WNiPd3 (Cm)

This crystal was derived from CrPd4 (I4/m; itself a constructed crystal) by replacing Cr by W, then replacing 25% of the Pd by Ni in an ordered pattern.

We optimised the atoms and lattice with plane-wave r2SCAN in our DFT code, keeping the symmetry. We then ran rVV10 (VASP) on the result. For comparison we relaxed it with PBEsol (our DFT code) and the machine-learned potential SevenNet-0.

Computing times, on virtual CPUs of a shared AMD EPYC server
Method | k-points | One run
r2SCAN (our DFT code) | 11×11×11 | 3.3 min on 1 CPU
PBEsol (our DFT code) | 11×11×11 | 2 min on 1 CPU
rVV10 (VASP) | 11×11×11 | not given
SevenNet-0 | n/a | under 1 s on 1 CPU
One run is the wall time to compute the 5-atom cell from scratch, at fixed geometry with those k-points, plus any analysis of its bands, orbitals and charges, which differs between methods.

The properties listed below are for a state with no moment on Ni. The density of states is a broadened average over interpolated bands, and can be 20% or more from the value at the Fermi level itself.

Property | r2SCAN | PBEsol | SevenNet-0 | rVV10
Formation energy (eV/atom) | −0.031 | −0.097 | −0.080 | n/a
Volume per atom (Å³) | 14.03 | 13.79 | 14.39 | n/a
Bulk modulus (GPa) | n/a | 245 | 199 | n/a
Density of states within 0.4 eV of E_F (states/eV per atom) | 0.73 | 0.79 | n/a | 0.79
Shear modulus (GPa) | n/a | 92 | 43 | n/a
Debye temperature from elasticity (K) | n/a | 364 | 253 | n/a

It has no band gap in r2SCAN, and the states at the Fermi level are mainly Pd d, W d and Ni d. The force field EAM has no result, as it relaxes the crystal to another structure.

At 0 K, r2SCAN finds no imaginary vibration at the zone centre. Its r2SCAN energy of mixing from WPd4 and WNi4 in the I4/m structure is +43 meV/atom.

The crystal is monoclinic (Cm). Its primitive cell in fractional coordinates:
a, b, c = 4.758, 4.758, 4.684 Å; α, β, γ = 99.12°, 98.82°, 133.86°
W 0.9909 0.9995 0.9904
Ni 0.2136 0.3989 0.6125
Pd 0.7933 0.6086 0.4019
Pd 0.5996 0.1995 0.7992
Pd 0.4026 0.7934 0.196